Relaxed point defects in WRu3 (P63/mmc)

Each is one defect in a periodic cell, named by the atoms that it adds and removes. Nearby atoms may have rearranged, and its site needn't be the most stable one. Unless it was free, the lattice is the bulk crystal's, which may come from another functional.

Rh in place of one W atom (RhRu36W11), relaxed in r2SCAN:
48
Lattice="8.2022 4.7355 0 -8.2022 4.7355 0 27.3407 0 8.6763" pbc="T T T"
Ru 4.093 0.794 1.085
Ru 8.202 3.148 1.085
Rh 0 3.157 1.085
Ru 2.728 3.167 1.086
W 5.468 3.157 1.096
Ru -1.373 5.515 1.086
Ru 1.373 5.515 1.083
Ru 4.109 5.529 1.085
Ru 6.847 5.525 1.086
Ru 9.558 5.525 1.083
W 2.734 7.893 1.073
Ru 5.474 7.902 1.083
Ru 15.058 3.932 3.245
Ru 8.204 6.339 3.245
Ru 9.547 8.671 3.245
W 8.199 1.584 3.254
Ru 10.932 1.577 3.251
Ru 4.099 3.945 3.252
Ru 6.835 3.949 3.252
Ru 12.307 3.943 3.251
Ru 9.57 3.951 3.251
W 5.465 6.309 3.254
W 10.942 6.314 3.254
Ru 13.673 6.313 3.252
Ru 17.767 0.787 5.423
Ru 13.67 3.162 5.423
Ru 19.134 3.158 5.405
W 21.873 3.157 5.423
Ru 12.302 5.521 5.44
Ru 15.039 5.521 5.405
Ru 17.776 5.522 5.423
Ru 20.503 5.528 5.44
Ru 23.242 5.528 5.405
Ru 16.409 7.894 5.44
W 19.138 7.893 5.359
W 16.404 3.157 5.486
Ru 21.87 1.577 7.594
W 24.6 1.578 7.591
Ru 20.506 3.949 7.594
Ru 23.242 3.945 7.594
Ru 25.996 3.936 7.601
Ru 28.687 3.932 7.601
Ru 17.771 3.951 7.594
Ru 19.136 6.339 7.601
W 21.876 6.309 7.591
Ru 24.611 6.312 7.594
W 27.343 6.32 7.591
Ru 23.235 8.679 7.594

Rh in place of one Ru atom (RhRu35W12), relaxed in r2SCAN:
48
Lattice="8.2022 4.7355 0 -8.2022 4.7355 0 27.3407 0 8.6763" pbc="T T T"
Ru 4.098 0.789 1.086
W -0.009 3.164 1.087
Rh 2.74 3.163 1.086
W 5.488 3.165 1.084
Ru 8.212 3.159 1.091
Ru -1.362 5.527 1.085
Ru 1.367 5.52 1.086
Ru 4.112 5.519 1.087
Ru 6.84 5.527 1.087
Ru 9.583 5.525 1.088
W 2.739 7.894 1.087
Ru 5.469 7.894 1.081
Ru 8.207 6.318 3.249
W 8.207 1.581 3.257
Ru 10.941 1.585 3.255
Ru 6.841 3.948 3.255
Ru 9.576 3.95 3.258
Ru 15.042 3.949 3.252
Ru 4.109 3.954 3.258
Ru 12.306 3.951 3.252
W 5.473 6.319 3.257
W 10.942 6.313 3.273
Ru 13.677 6.316 3.256
Ru 9.572 8.69 3.261
Ru 17.778 0.792 5.423
Ru 13.676 3.16 5.418
W 16.41 3.164 5.424
Ru 19.145 3.16 5.431
W 21.876 3.16 5.419
Ru 12.304 5.523 5.427
Ru 15.044 5.527 5.428
Ru 17.776 5.528 5.42
Ru 20.515 5.523 5.423
Ru 23.244 5.527 5.426
Ru 16.41 7.895 5.424
W 19.145 7.896 5.431
Ru 21.878 1.585 7.595
W 24.611 1.581 7.594
Ru 17.777 3.949 7.598
Ru 23.243 3.95 7.591
Ru 25.978 3.948 7.594
Ru 20.513 3.951 7.597
Ru 28.711 3.954 7.59
Ru 19.142 6.316 7.594
W 21.877 6.314 7.575
Ru 24.612 6.318 7.599
W 27.346 6.319 7.593
Ru 23.248 8.689 7.588
